Relaxed structures: P4/nmm HfSiS(001) on P4/nmm Ta2Se(001)

1 cell of HfSiS(001) on 1 of Ta2Se(001), with [010] along [100]; the film is strained by −4.2% and −4.2% in the plane and +5.3% along its normal. The learned potential PET-MAD placed the film on the substrate, for up to three pairs of terminations. DFT then relaxed up to 6 Å on each side of the interface, with the rest of the substrate held and the rest of the film rigid, and the same atoms of each slab alone.

The interface (4 Hf, 4 S, 4 Se, 4 Si and 8 Ta atoms), relaxed in r2SCAN+rVV10:
24
Lattice="3.3664 0 0 0 3.3664 0 0 0 48" pbc="T T F"
Se 3.364 1.685 6.791
Ta 1.68 3.363 8
Ta 0.001 1.684 9.602
Ta 1.683 0 11.121
Ta 0 1.683 12.748
Se 1.683 0 13.961
Se 0 1.683 16.738
Ta 1.683 0 17.951
Ta 0 1.683 19.578
Ta 1.683 0.001 21.107
Ta 0 1.686 22.747
Se 1.683 0.003 23.943
S 0 1.693 26.516
Hf 1.683 0.009 27.561
Si 0 0.009 29.72
Si 1.683 1.693 29.72
Hf 0 1.692 31.89
S 1.683 0.01 32.878
S 3.363 1.692 34.992
Hf 1.68 0.009 35.981
Si 3.362 0.01 38.134
Si 1.678 1.692 38.133
Hf 3.364 1.693 40.275
S 1.68 0.009 41.322

The strained slab of P4/nmm HfSiS(001) alone (4 Hf, 4 S and 4 Si atoms), relaxed in r2SCAN+rVV10:
12
Lattice="3.3664 0 0 0 3.3664 0 0 0 28" pbc="T T F"
S 0.001 1.693 6.56
Hf 1.684 0.01 7.616
Si 0.001 0.009 9.784
Si 1.684 1.693 9.784
Hf 0.001 1.692 11.955
S 1.684 0.01 12.943
S 3.364 1.692 15.057
Hf 1.682 0.009 16.045
Si 3.363 0.01 18.198
Si 1.679 1.692 18.197
Hf 3.365 1.692 20.339
S 1.681 0.008 21.387
